Relaxed point defects in HfSn3O8 (Pmmm)

Each is one defect in a periodic cell, named by the atoms that it adds and removes. Nearby atoms may have rearranged, and its site needn't be the most stable one. Unless it was free, the lattice is the bulk crystal's, which may come from another functional.

O in place of one Sn atom (Hf8O65Sn23, charge -4), loosely relaxed in r2SCAN:
96
Lattice="0 6.7641 -6.4076 0 6.7641 6.4076 13.5318 0 0" pbc="T T T"
O 6.84 5.44 -4.811
O 13.499 5.446 -4.821
Sn 3.402 6.786 -4.799
Sn 10.133 6.76 -4.807
O 6.853 8.057 -4.801
O 13.421 8.056 -4.775
O 8.112 3.376 -3.183
Sn 10.165 3.378 -3.193
O 12.214 3.382 -3.198
O 2.029 6.739 -3.194
Hf 0.007 6.759 -3.204
O 4.76 6.767 -3.211
Sn 6.772 6.761 -3.203
O 8.835 6.758 -3.2
O 11.429 6.759 -3.21
O 1.305 10.143 -3.175
O 5.524 10.149 -3.195
Sn 3.427 3.378 -3.103
O 3.451 1.967 -1.741
O 3.446 4.779 -1.73
O 10.181 2.053 -1.606
Hf 0.078 3.378 -1.569
Sn 6.738 3.378 -1.564
O 10.179 4.699 -1.603
O 6.846 5.464 -1.606
O 13.383 5.471 -1.635
Sn 3.414 6.726 -1.606
Sn 10.143 6.755 -1.602
O 6.824 8.082 -1.597
O 13.492 8.075 -1.589
O 3.41 8.823 -1.598
O 10.162 8.825 -1.605
Hf 0.008 10.142 -1.619
Sn 6.791 10.142 -1.609
O 3.404 11.456 -1.596
O 10.157 11.457 -1.604
Hf 0.018 0.033 0
Sn 6.761 0.005 -0.001
O 1.306 2.639 -0.017
O 5.563 3.382 0.011
O 8.18 3.372 -0.007
Sn 10.193 3.374 0.001
O 12.219 3.369 0.012
O 1.28 4.132 -0.031
Hf 0.018 6.723 -0.002
O 2.053 6.812 -0.003
O 4.734 6.824 0.006
Sn 6.76 6.755 0.002
O 8.836 6.776 -0.002
O 11.441 6.783 0.004
O 1.307 10.136 -0.004
Sn 3.404 10.139 -0.001
O 5.498 10.146 0.002
O 8.115 10.135 -0.003
Sn 10.161 10.141 -0.003
O 12.201 10.142 0.007
O 2.053 13.478 -0.005
O 4.734 13.453 0.007
O 8.836 13.519 -0.004
O 11.443 13.503 0.004
O 10.163 2.053 1.607
Hf 0.128 3.384 1.567
Sn 6.766 3.378 1.564
O 10.162 4.699 1.604
O 6.862 5.463 1.606
O 13.41 5.47 1.633
Sn 3.406 6.725 1.608
Sn 10.136 6.755 1.602
O 6.829 8.083 1.598
O 13.497 8.074 1.59
O 3.396 8.824 1.6
O 10.147 8.827 1.604
Hf 0.022 10.142 1.616
Sn 6.798 10.142 1.608
O 3.389 11.454 1.599
O 10.141 11.454 1.603
O 3.367 1.968 1.748
O 3.359 4.778 1.736
Sn 3.433 3.38 3.111
O 8.118 3.377 3.191
Sn 10.177 3.377 3.196
O 12.223 3.379 3.178
O 4.76 6.731 3.199
Hf 0.008 6.755 3.205
O 2.029 6.772 3.211
Sn 6.771 6.761 3.203
O 8.834 6.763 3.207
O 11.429 6.754 3.201
O 1.301 10.141 3.199
O 5.523 10.152 3.182
O 6.834 5.439 4.811
O 13.493 5.446 4.821
Sn 3.414 6.786 4.801
Sn 10.143 6.76 4.806
O 6.837 8.058 4.799
O 13.389 8.052 4.772

O in place of one Sn atom (Hf8O65Sn23, charge -1, atomic moments summing to 0.9 μB), loosely relaxed in r2SCAN:
96
Lattice="0 6.7641 -6.4076 0 6.7641 6.4076 13.5318 0 0" pbc="T T T"
O 8.859 6.749 -6.392
Sn 6.846 6.793 -6.359
O 3.884 7.299 -5.1
O 13.507 5.421 -4.812
O 6.761 5.468 -4.807
Sn 10.192 6.747 -4.789
O 6.827 8.105 -4.787
O 13.502 8.057 -4.818
O 5.481 3.367 -3.189
O 8.085 3.377 -3.198
Hf 0.095 6.739 -3.21
O 8.843 6.743 -3.207
Sn 6.807 6.774 -3.185
O 11.455 6.753 -3.182
O 1.352 10.089 -3.212
O 5.456 10.127 -3.195
Sn 10.146 10.133 -3.198
O 12.208 10.116 -3.225
O 4.823 6.851 -3.064
Sn 3.402 10.149 -3.138
O 1.996 6.831 -3.038
O 3.406 2.086 -1.676
Sn 3.379 6.779 -1.656
O 10.126 2.052 -1.599
Sn 6.775 3.393 -1.597
Hf 13.516 3.352 -1.618
O 3.409 4.708 -1.64
O 10.14 4.678 -1.592
O 6.814 5.448 -1.583
O 13.474 5.409 -1.585
Sn 10.149 6.747 -1.596
O 6.845 8.093 -1.571
O 13.447 8.063 -1.577
O 10.122 8.82 -1.596
O 3.412 8.866 -1.558
Hf 13.51 10.11 -1.6
Sn 6.767 10.151 -1.575
O 10.147 11.447 -1.601
O 3.454 11.493 -1.585
Sn 3.395 3.404 -0.101
O 1.34 3.332 -0.01
O 5.46 3.398 -0.001
O 8.08 3.371 0.009
Sn 10.149 3.367 0.005
O 12.206 3.351 0.008
O 2.069 6.697 0.004
O 4.705 6.707 -0.01
O 8.814 6.744 0.004
O 11.428 6.741 0.025
Hf 13.522 6.736 -0.015
Sn 6.757 6.768 0.012
O 1.299 10.125 -0.026
O 5.475 10.109 0.009
Sn 10.147 10.136 0.006
O 12.196 10.126 0.003
Sn 3.384 10.184 0.043
O 8.087 10.178 0.019
Hf 0.054 13.496 -0.006
O 11.45 13.517 -0.009
O 4.651 0.364 0.115
O 3.56 1.957 1.484
O 10.123 2.055 1.61
Hf 0.004 3.34 1.593
Sn 6.771 3.4 1.611
O 3.391 4.58 1.597
O 10.121 4.679 1.608
O 13.504 5.413 1.592
O 6.751 5.454 1.624
Sn 3.389 6.727 1.574
Sn 10.093 6.746 1.607
O 6.764 8.075 1.622
O 13.51 8.055 1.593
O 3.378 8.767 1.594
O 10.112 8.814 1.607
Hf 0.014 10.134 1.596
Sn 6.76 10.155 1.613
O 3.422 11.419 1.583
O 10.148 11.446 1.607
O 2.04 6.689 3.134
Sn 3.391 10.196 3.137
O 8.069 3.425 3.227
O 4.676 6.723 3.218
O 8.795 6.741 3.236
O 11.415 6.745 3.184
Hf 13.493 6.737 3.193
Sn 6.736 6.768 3.228
O 1.301 10.122 3.21
Sn 10.147 10.136 3.207
O 12.197 10.122 3.19
O 13.457 5.408 4.765
Sn 10.151 6.748 4.812
Sn 3.29 6.787 4.767
O 6.734 8.074 4.842
O 13.45 8.06 4.765
O 6.671 5.476 4.871
O 1.97 6.783 6.194

O in place of one Sn atom (Hf8O65Sn23, charge -3, atomic moments summing to 0.9 μB), loosely relaxed in r2SCAN:
96
Lattice="0 6.7641 -6.4076 0 6.7641 6.4076 13.5318 0 0" pbc="T T T"
O 6.816 5.438 -4.808
O 13.5 5.446 -4.816
Sn 3.395 6.773 -4.799
Sn 10.131 6.76 -4.806
O 6.833 8.054 -4.797
O 13.434 8.059 -4.783
O 8.109 3.377 -3.182
Sn 10.165 3.378 -3.194
O 12.228 3.38 -3.189
O 2.031 6.747 -3.195
O 4.738 6.749 -3.198
Sn 6.77 6.76 -3.202
O 8.833 6.759 -3.202
O 11.431 6.763 -3.207
Hf 13.527 6.762 -3.205
O 1.315 10.139 -3.181
O 5.513 10.143 -3.194
Sn 3.426 3.368 -3.13
O 3.42 1.986 -1.712
O 3.429 4.769 -1.719
O 10.191 2.056 -1.604
Hf 0.079 3.377 -1.595
Sn 6.754 3.377 -1.56
O 10.191 4.7 -1.604
O 6.832 5.464 -1.608
O 13.413 5.467 -1.63
Sn 3.395 6.747 -1.599
Sn 10.135 6.758 -1.602
O 6.813 8.081 -1.598
O 13.498 8.076 -1.593
O 3.398 8.829 -1.601
O 10.162 8.829 -1.606
Hf 0.011 10.143 -1.613
Sn 6.791 10.141 -1.612
O 3.398 11.455 -1.599
O 10.161 11.454 -1.607
Hf 0.002 0.019 -0.001
Sn 6.757 0.003 0.001
O 1.356 2.65 -0.017
O 5.563 3.379 0.005
O 8.189 3.377 -0.002
Sn 10.209 3.378 0.001
O 12.254 3.378 0.007
O 1.357 4.106 -0.033
Hf 0.001 6.738 -0.002
O 2.048 6.804 -0.001
O 4.721 6.825 0.003
Sn 6.758 6.753 0.001
O 8.833 6.771 -0.002
O 11.44 6.783 0.001
O 1.312 10.141 -0.003
Sn 3.404 10.141 -0.001
O 5.49 10.142 0.002
O 8.107 10.141 -0.001
Sn 10.156 10.142 0
O 12.204 10.143 0.001
O 2.049 13.478 0.001
O 4.721 13.452 0.005
O 8.832 13.515 -0.002
O 11.44 13.5 0.001
O 10.183 2.055 1.603
Hf 0.114 3.381 1.586
Sn 6.763 3.378 1.563
O 10.183 4.7 1.603
O 6.835 5.465 1.61
O 13.433 5.463 1.624
Sn 3.398 6.731 1.608
Sn 10.132 6.758 1.602
O 6.816 8.081 1.598
O 13.499 8.076 1.592
O 3.391 8.822 1.599
O 10.153 8.828 1.605
Hf 0.015 10.143 1.605
Sn 6.791 10.141 1.613
O 3.39 11.451 1.604
O 10.153 11.455 1.605
O 3.403 1.973 1.733
O 3.387 4.771 1.726
Sn 3.432 3.381 3.124
O 8.113 3.376 3.186
Sn 10.172 3.378 3.191
O 12.236 3.378 3.172
Hf -0.001 6.76 3.202
O 2.032 6.771 3.211
O 4.742 6.763 3.208
Sn 6.77 6.76 3.205
O 8.833 6.762 3.205
O 11.432 6.757 3.201
O 1.313 10.14 3.19
O 5.507 10.141 3.194
O 6.815 5.438 4.811
O 13.499 5.446 4.814
Sn 3.399 6.776 4.807
Sn 10.136 6.76 4.805
O 6.83 8.056 4.8
O 13.411 8.054 4.779

O in place of one Sn atom (Hf8O65Sn23, charge +1, atomic moments summing to 0.8 μB), loosely relaxed in r2SCAN:
96
Lattice="0 6.7641 -6.4076 0 6.7641 6.4076 13.5318 0 0" pbc="T T T"
Sn 6.771 6.77 -6.395
O 13.525 5.442 -4.819
O 6.731 5.454 -4.796
Sn 3.405 6.697 -4.803
Sn 10.127 6.748 -4.804
O 0.014 8.075 -4.814
O 6.791 8.095 -4.804
O 1.29 3.411 -3.213
O 8.058 3.41 -3.188
Sn 3.368 3.453 -3.211
O 8.824 6.738 -3.196
O 2.079 6.791 -3.218
O 4.718 6.773 -3.217
Sn 6.768 6.773 -3.193
O 11.454 6.755 -3.208
Hf 13.524 6.75 -3.214
O 5.479 10.115 -3.197
Sn 10.157 10.138 -3.206
O 1.334 10.171 -3.171
O 8.1 10.169 -3.177
Hf 13.397 3.366 -1.716
O 3.488 4.777 -1.711
O 10.179 2.064 -1.602
Sn 6.763 3.411 -1.59
O 10.196 4.679 -1.603
O 0.015 5.427 -1.605
O 6.726 5.456 -1.575
Sn 3.414 6.804 -1.587
Sn 10.141 6.754 -1.597
O 6.79 8.083 -1.598
O 13.528 8.065 -1.617
O 10.157 8.823 -1.608
O 3.399 8.856 -1.642
Hf 0.007 10.134 -1.595
Sn 6.766 10.149 -1.584
O 10.177 11.448 -1.607
O 3.05 2.163 -1.52
O 3.43 11.446 -1.547
O 2.799 3.019 -0.407
O 1.432 3.175 -0.196
O 4.696 0.103 0.014
O 8.095 3.415 0.008
Sn 10.173 3.375 0.004
O 12.296 3.381 0.02
O 8.823 6.738 -0.001
Hf 0.019 6.761 -0.006
O 2.086 6.81 0.001
Sn 6.761 6.789 0.016
O 11.461 6.755 0.004
O 4.714 6.859 0.022
O 1.331 10.124 -0.016
Sn 3.399 10.069 0
O 5.455 10.125 0.018
Sn 10.139 10.138 -0.002
O 12.207 10.131 -0.011
O 8.074 10.163 0.01
O 2.064 13.497 0.013
O 8.825 13.514 -0.003
O 11.446 13.52 0.004
O 5.436 3.247 0.058
O 10.153 2.058 1.599
Sn 6.811 3.407 1.64
O 10.165 4.685 1.6
O 0.069 5.422 1.575
O 6.72 5.466 1.62
Sn 3.404 6.737 1.629
Sn 10.131 6.755 1.6
O 0.002 8.064 1.603
O 6.792 8.089 1.625
O 10.113 8.82 1.599
Hf 0.014 10.134 1.558
Sn 6.755 10.149 1.616
O 3.392 11.439 1.557
O 10.133 11.451 1.599
Hf 0.038 3.363 1.661
O 3.423 4.751 1.672
O 3.352 8.826 1.656
O 3.076 1.966 1.791
O 12.172 10.132 3.129
O 12.242 3.37 3.163
Sn 3.422 3.483 3.18
O 11.453 6.741 3.193
Hf 13.53 6.742 3.194
Sn 6.755 6.79 3.228
O 8.818 6.754 3.213
O 5.432 10.103 3.23
Sn 10.104 10.136 3.192
O 2.075 6.806 3.266
O 4.69 6.916 3.295
O 13.525 5.44 4.805
O 6.725 5.463 4.818
Sn 10.137 6.75 4.803
O 6.786 8.11 4.845
O 13.478 8.067 4.782
Sn 3.375 6.701 4.852
Hf 13.512 6.759 6.399

Hf in place of one O atom (Hf9O63Sn24, charge +2), loosely relaxed in r2SCAN:
96
Lattice="0 6.7641 -6.4076 0 6.7641 6.4076 13.5318 0 0" pbc="T T T"
O 11.413 6.771 -6.387
O 6.747 5.408 -4.806
O 0.159 5.498 -4.806
Sn 2.67 6.652 -4.807
Sn 10.098 6.736 -4.806
O 6.856 8.011 -4.807
O 0.167 8.063 -4.807
Hf 4.811 8.291 -4.805
O 5.512 9.899 -3.39
O 1.325 3.427 -3.151
Sn 3.384 3.437 -3.172
O 8.064 3.404 -3.184
O 8.85 6.686 -3.172
O 11.413 6.772 -3.226
O 4.836 6.995 -3.202
Sn 10.187 10.116 -3.191
O 12.207 10.08 -3.246
Sn 6.865 6.591 -3.128
Hf 13.432 6.78 -3.148
O 8.133 10.143 -3.132
O 1.933 6.58 -2.902
O 3.399 8.918 -1.662
O 10.161 2.04 -1.617
Sn 6.744 3.295 -1.596
Hf 13.469 3.408 -1.623
O 10.198 4.676 -1.602
O 3.555 4.777 -1.577
O 13.374 5.458 -1.564
Sn 10.158 6.738 -1.567
Sn 3.444 6.86 -1.585
O 6.859 8.022 -1.612
O 13.461 8.102 -1.589
O 10.162 8.804 -1.587
Sn 6.744 10.059 -1.609
Hf 13.468 10.172 -1.582
O 10.2 11.44 -1.603
O 3.553 11.54 -1.634
O 3.399 2.156 -1.54
O 6.677 5.359 -1.516
O 8.131 3.379 -0.071
O 1.324 10.192 -0.054
Sn 6.864 13.355 -0.077
O 4.836 0.23 -0.002
O 12.207 3.317 0.04
Sn 10.186 3.352 -0.014
O 1.28 3.467 -0.025
Sn 3.303 3.573 0.037
O 8.815 6.705 -0.001
Hf 0.011 6.783 0.009
O 2.086 6.843 -0.015
Sn 6.771 6.779 0.01
O 11.45 6.766 0.034
O 4.731 6.896 0.004
O 5.451 10.122 -0.006
Sn 10.139 10.134 0.006
Sn 3.384 10.203 -0.035
O 8.064 10.169 -0.021
O 8.85 13.45 -0.033
O 12.209 10.18 0.053
O 5.506 3.135 0.187
O 10.054 2.038 1.601
Hf 0.001 3.399 1.601
Sn 7.069 3.501 1.603
O 10.076 4.654 1.601
O 3.4 4.92 1.6
O 0.008 5.463 1.601
O 6.735 5.469 1.602
Sn 10.121 6.743 1.601
Sn 3.388 6.932 1.601
O 0.027 8.105 1.601
O 6.813 8.076 1.601
O 10.088 8.818 1.602
O 3.36 8.94 1.6
Sn 6.778 10.11 1.601
Hf 0.041 10.163 1.601
O 3.332 11.487 1.6
O 10.107 11.45 1.602
O 1.277 3.468 3.228
Sn 3.301 3.566 3.161
O 8.815 6.705 3.204
Hf 0.011 6.783 3.192
O 2.087 6.845 3.217
Sn 6.771 6.78 3.193
O 11.45 6.766 3.168
O 4.731 6.899 3.198
O 5.451 10.122 3.209
Sn 10.139 10.134 3.197
O 12.21 10.179 3.151
O 6.675 5.36 4.718
O 13.375 5.459 4.765
Sn 10.158 6.738 4.77
Sn 3.444 6.858 4.787
O 6.859 8.023 4.815
O 13.46 8.102 4.792
O 1.933 6.578 6.103
Hf 13.432 6.779 6.35

Hf in place of one O atom (Hf9O63Sn24, charge +4), loosely relaxed in r2SCAN:
96
Lattice="0 6.7641 -6.4076 0 6.7641 6.4076 13.5318 0 0" pbc="T T T"
O 0.079 5.378 -4.839
O 6.709 5.498 -4.834
Sn 10.182 6.712 -4.791
O 6.806 8.121 -4.765
Sn 3.368 6.8 -4.729
O 0.011 7.931 -4.69
Sn 3.389 9.972 -3.316
O 8.081 3.426 -3.219
O 12.217 3.418 -3.217
Sn 3.378 3.465 -3.196
O 5.431 3.488 -3.159
Hf 0.024 6.55 -3.153
O 4.754 6.703 -3.202
O 8.852 6.714 -3.221
Sn 6.814 6.769 -3.195
Sn 10.132 10.128 -3.163
O 1.309 3.416 -3.129
O 2.116 6.644 -3.079
O 11.505 6.613 -3.145
O 8.097 10.188 -3.147
O 12.209 10.187 -3.13
O 3.405 1.981 -1.77
Hf 13.389 3.136 -1.666
O 0.003 8.025 -1.706
O 3.349 11.387 -1.653
O 10.238 2.027 -1.615
Sn 6.828 3.424 -1.608
O 10.16 4.648 -1.571
O 6.773 5.473 -1.566
Sn 10.092 6.708 -1.606
Sn 3.567 6.832 -1.602
O 6.739 8.093 -1.599
O 3.397 8.824 -1.584
O 10.159 8.771 -1.601
Hf 0.071 10.106 -1.585
Sn 6.755 10.176 -1.574
O 10.203 11.412 -1.543
O 3.275 4.618 -1.375
O 0.212 5.365 -1.335
O 8.879 0.022 0.019
O 2.112 0.131 -0.002
Sn 6.826 0.088 0.021
O 4.634 0.484 0.029
Hf 3.701 2.689 0.025
O 5.512 3.339 0.024
Sn 10.143 3.318 0.018
O 12.235 3.269 -0.001
O 8.106 3.358 0.015
Sn 1.759 4.947 0.032
O 11.406 6.732 0.02
O 4.74 6.778 0.039
Sn 6.809 6.807 0.026
O 8.837 6.757 0.021
O 2.105 6.903 0.031
Hf 13.295 7.105 0.027
O 12.272 9.901 0.013
O 1.347 10.012 0.025
Sn 3.408 10.145 -0.007
O 8.073 10.125 0.02
Sn 10.143 10.06 0.021
O 5.44 10.159 0.017
Hf 0.01 13.477 0.019
O 11.51 13.506 0.016
O 1.38 3.016 0.051
O 3.278 4.616 1.368
O 0.19 5.367 1.381
Sn 6.85 3.423 1.646
O 10.174 4.646 1.609
O 6.8 5.472 1.611
Sn 10.091 6.707 1.647
O 6.733 8.102 1.646
O 10.16 8.773 1.645
O 3.408 8.893 1.638
Hf 0.038 10.113 1.61
Sn 6.749 10.184 1.612
O 10.21 11.411 1.586
O 3.361 11.521 1.572
O 10.267 2.027 1.651
Hf 13.347 3.136 1.696
Sn 3.548 6.878 1.669
O 0.007 8.035 1.752
O 1.281 3.371 3.138
O 2.114 6.65 3.136
O 5.464 3.434 3.185
Hf 0.033 6.55 3.19
O 11.505 6.615 3.186
O 4.753 6.674 3.243
Sn 6.806 6.769 3.235
Sn 10.127 10.13 3.206
O 8.846 6.71 3.259
O 0.008 7.933 4.729
Sn 3.389 6.646 4.771
Sn 10.179 6.713 4.825
O 6.795 8.123 4.801
O 0.091 5.376 4.878
O 6.695 5.497 4.876

Hf in place of one O atom (Hf9O63Sn24, charge +6), loosely relaxed in r2SCAN:
96
Lattice="0 6.7641 -6.4076 0 6.7641 6.4076 13.5318 0 0" pbc="T T T"
O 6.621 5.339 -4.779
O 13.5 5.575 -4.769
Sn 10.041 6.71 -4.781
O 6.85 7.899 -4.77
Sn 3.521 6.668 -4.744
O 2.056 6.762 -3.275
O 11.474 6.854 -3.259
O 5.409 10.01 -3.271
O 8.039 3.419 -3.211
Sn 6.747 6.598 -3.161
Hf 0.011 6.968 -3.23
Sn 3.333 3.401 -3.103
O 1.214 3.512 -3.065
O 8.806 6.539 -3.121
O 4.706 6.808 -3.125
Sn 10.057 10.074 -3.137
O 12.112 10.03 -2.974
Hf 13.093 3.645 -1.831
O 13.502 5.589 -1.655
Sn 3.256 6.906 -1.652
O 10.106 2.03 -1.624
Sn 6.851 3.147 -1.622
O 10.5 4.597 -1.643
Sn 10.209 6.701 -1.612
O 6.835 7.984 -1.63
O 0.117 8.18 -1.594
O 10.041 8.756 -1.562
O 3.239 8.908 -1.649
Sn 6.703 10.059 -1.606
Hf 0.081 10.236 -1.559
O 3.389 11.436 -1.646
O 10.118 11.423 -1.589
O 3.186 2.01 -1.548
O 3.371 4.775 -1.526
O 0.262 1.568 -1.371
O 6.459 5.287 -1.419
O 11.357 0.05 -0.001
O 2.081 0.074 0.002
Hf 1.949 2.032 0.007
O 5.54 2.994 0
Sn 10.165 3.323 0
O 8.129 3.365 0.001
O 12.322 3.391 -0.002
Sn 4.693 4.746 -0.003
O 8.912 6.468 0.001
O 2.054 6.804 0.001
O 4.666 6.785 -0.001
Sn 6.943 6.82 0.001
O 11.49 6.806 -0.001
Hf 13.518 6.896 -0.001
O 5.405 9.973 -0.001
O 8.01 10.091 0.001
Sn 10.118 10.112 0
Sn 3.398 10.165 0
O 12.254 10.214 -0.003
O 1.362 10.318 0
Sn 6.765 13.387 0
O 8.787 13.43 0.001
Hf 13.295 13.446 -0.001
O 4.699 13.487 -0.001
O 0.262 1.568 1.371
O 6.461 5.288 1.421
O 3.373 4.773 1.523
O 3.191 2.007 1.554
O 10.109 2.03 1.624
Sn 6.849 3.148 1.622
O 10.51 4.596 1.643
Sn 10.212 6.701 1.612
O 6.832 7.984 1.631
O 0.116 8.18 1.592
O 10.045 8.756 1.563
O 3.243 8.906 1.649
Sn 6.7 10.059 1.607
Hf 0.076 10.236 1.554
O 3.393 11.434 1.647
O 10.121 11.423 1.588
O 13.498 5.59 1.654
Sn 3.26 6.904 1.652
Hf 13.083 3.648 1.831
O 12.113 10.031 2.979
Sn 3.335 3.404 3.104
O 1.213 3.514 3.057
O 8.807 6.538 3.119
O 4.706 6.807 3.128
Sn 10.056 10.075 3.138
O 8.04 3.418 3.209
Sn 6.748 6.597 3.161
Hf 0.012 6.969 3.23
O 2.057 6.765 3.273
O 11.475 6.854 3.26
O 5.408 10.009 3.274
Sn 3.517 6.671 4.745
O 6.624 5.339 4.78
O 13.506 5.575 4.768
Sn 10.04 6.71 4.782
O 6.853 7.898 4.771

Hf in place of one O atom (Hf9O63Sn24, charge +3, atomic moments summing to 0.8 μB), loosely relaxed in r2SCAN:
96
Lattice="0 6.7641 -6.4076 0 6.7641 6.4076 13.5318 0 0" pbc="T T T"
O 11.413 6.757 -6.378
O 6.756 5.384 -4.806
O 0.4 5.586 -4.806
Sn 2.494 6.392 -4.807
Sn 10.076 6.742 -4.806
O 6.827 7.988 -4.807
O 0.068 8.129 -4.807
Hf 4.798 8.221 -4.806
O 5.478 9.852 -3.397
O 12.229 3.499 -3.275
Sn 3.41 3.359 -3.169
O 8.073 3.372 -3.177
O 1.351 3.458 -3.154
O 8.839 6.707 -3.167
O 11.413 6.758 -3.235
O 4.775 6.927 -3.247
Sn 10.179 10.127 -3.192
Sn 6.852 6.557 -3.127
Hf 13.406 6.904 -3.127
O 8.118 10.109 -3.142
O 1.955 6.766 -2.926
O 3.425 8.884 -1.657
O 10.191 2.047 -1.615
Sn 6.748 3.266 -1.593
Hf 13.476 3.486 -1.631
O 10.183 4.683 -1.603
O 3.522 4.751 -1.601
O 13.427 5.53 -1.591
Sn 10.154 6.743 -1.565
Sn 3.457 6.828 -1.579
O 6.808 7.988 -1.627
O 13.453 8.168 -1.566
O 10.191 8.811 -1.59
Sn 6.748 10.03 -1.612
Hf 13.475 10.25 -1.574
O 10.184 11.447 -1.602
O 3.522 11.514 -1.607
O 3.425 2.121 -1.547
O 6.668 5.333 -1.514
Hf 13.406 0.14 -0.079
O 8.118 3.345 -0.063
O 1.351 10.222 -0.051
Sn 6.851 13.321 -0.079
O 4.775 0.164 0.042
Sn 10.18 3.363 -0.013
O 12.208 3.383 0.02
O 1.272 3.482 -0.024
Sn 3.293 3.531 0.019
O 8.815 6.718 0
Hf 0.015 6.824 0.016
O 2.093 6.82 -0.018
O 4.73 6.848 0.012
Sn 6.773 6.76 0.012
O 11.46 6.767 0.028
Sn 3.41 10.124 -0.038
O 5.466 10.089 -0.004
O 8.073 10.136 -0.028
Sn 10.151 10.141 0.007
O 8.838 13.471 -0.038
O 12.228 10.264 0.071
O 5.475 3.088 0.193
O 10.085 2.043 1.601
Sn 7.037 3.474 1.602
Hf 13.512 3.459 1.601
O 10.066 4.663 1.601
O 3.402 4.85 1.601
O 6.735 5.446 1.602
O 0.011 5.512 1.601
Sn 10.13 6.749 1.6
Sn 3.385 6.865 1.602
O 6.81 8.053 1.602
O 0.047 8.158 1.601
O 10.126 8.824 1.602
O 3.352 8.879 1.601
Sn 6.802 10.084 1.601
Hf 0.066 10.195 1.601
O 3.418 11.409 1.601
O 10.075 11.457 1.601
O 12.208 3.382 3.182
O 1.271 3.483 3.227
Sn 3.292 3.526 3.181
O 8.816 6.717 3.203
Hf 0.015 6.824 3.186
O 2.092 6.822 3.22
Sn 6.773 6.76 3.191
O 11.459 6.767 3.174
O 4.73 6.852 3.191
O 5.465 10.09 3.207
Sn 10.151 10.142 3.195
O 6.666 5.333 4.717
O 13.428 5.53 4.791
Sn 10.153 6.743 4.768
Sn 3.458 6.827 4.781
O 6.808 7.989 4.829
O 13.45 8.167 4.769
O 1.955 6.766 6.127

Hf in place of one O atom (Hf9O63Sn24, charge +5, atomic moments summing to 0.6 μB), loosely relaxed in r2SCAN:
96
Lattice="0 6.7641 -6.4076 0 6.7641 6.4076 13.5318 0 0" pbc="T T T"
O 0.099 5.37 -4.843
O 6.676 5.504 -4.841
Sn 3.372 6.664 -4.752
Sn 10.179 6.711 -4.795
O 6.817 8.131 -4.77
O 13.53 7.926 -4.695
O 8.079 3.425 -3.226
O 12.223 3.412 -3.222
Sn 3.382 3.453 -3.167
O 5.428 3.489 -3.159
Hf 0.012 6.548 -3.159
O 11.506 6.612 -3.151
O 8.849 6.71 -3.226
O 4.738 6.763 -3.239
Sn 6.813 6.777 -3.204
Sn 10.128 10.127 -3.17
O 1.319 3.41 -3.125
O 2.127 6.681 -3.124
O 8.076 10.198 -3.149
O 12.225 10.19 -3.141
O 3.407 1.993 -1.753
Hf 13.389 3.13 -1.671
O 0.016 8.019 -1.708
O 10.247 2.024 -1.619
Sn 6.832 3.43 -1.616
O 10.167 4.647 -1.577
O 6.748 5.483 -1.578
Sn 10.087 6.706 -1.609
Sn 3.564 6.857 -1.624
O 6.726 8.099 -1.607
O 10.158 8.771 -1.609
O 3.395 8.861 -1.629
Hf 0.048 10.097 -1.578
Sn 6.752 10.175 -1.573
O 10.205 11.408 -1.551
O 3.356 11.453 -1.535
O 3.286 4.64 -1.375
O 0.227 5.362 -1.345
O 8.881 0.017 0.013
Sn 6.839 0.092 0.021
O 2.112 0.155 0.032
Hf 3.721 2.681 0.046
O 5.515 3.35 0.014
Sn 10.146 3.317 0.011
O 12.248 3.268 0.002
O 8.109 3.365 0.003
Sn 1.768 4.944 0.02
O 11.406 6.729 0.015
O 4.729 6.797 0.027
Sn 6.805 6.811 0.019
O 8.83 6.755 0.015
O 2.127 6.895 0.031
Hf 13.294 7.092 0.022
O 12.278 9.896 0.012
O 1.353 9.988 0.019
Sn 3.408 10.08 0.022
O 5.432 10.139 0.014
O 8.066 10.128 0.02
Sn 10.134 10.059 0.015
O 11.509 13.499 0.011
Hf 13.527 13.468 0.016
O 4.609 0.541 0.086
O 1.4 3.01 0.054
O 3.302 4.543 1.382
O 0.214 5.358 1.377
O 10.265 2.027 1.647
Sn 6.856 3.431 1.63
O 10.167 4.644 1.605
O 6.771 5.475 1.608
Sn 10.086 6.707 1.639
O 6.712 8.099 1.646
O 10.162 8.772 1.639
Hf 0.044 10.103 1.613
Sn 6.746 10.183 1.61
O 3.361 11.444 1.579
O 10.215 11.408 1.58
Hf 13.359 3.129 1.687
Sn 3.565 6.88 1.673
O 0.021 8.023 1.748
O 3.404 8.872 1.671
O 1.328 3.363 3.136
O 2.13 6.6 3.136
O 5.419 3.424 3.161
Sn 3.379 3.46 3.222
Hf 0.023 6.544 3.188
O 11.506 6.611 3.18
Sn 6.805 6.768 3.235
Sn 10.127 10.128 3.201
O 4.743 6.638 3.261
O 8.843 6.709 3.255
O 0.03 7.925 4.724
Sn 3.375 6.7 4.789
Sn 10.178 6.711 4.818
O 6.769 8.121 4.803
O 0.112 5.366 4.875
O 6.675 5.494 4.878
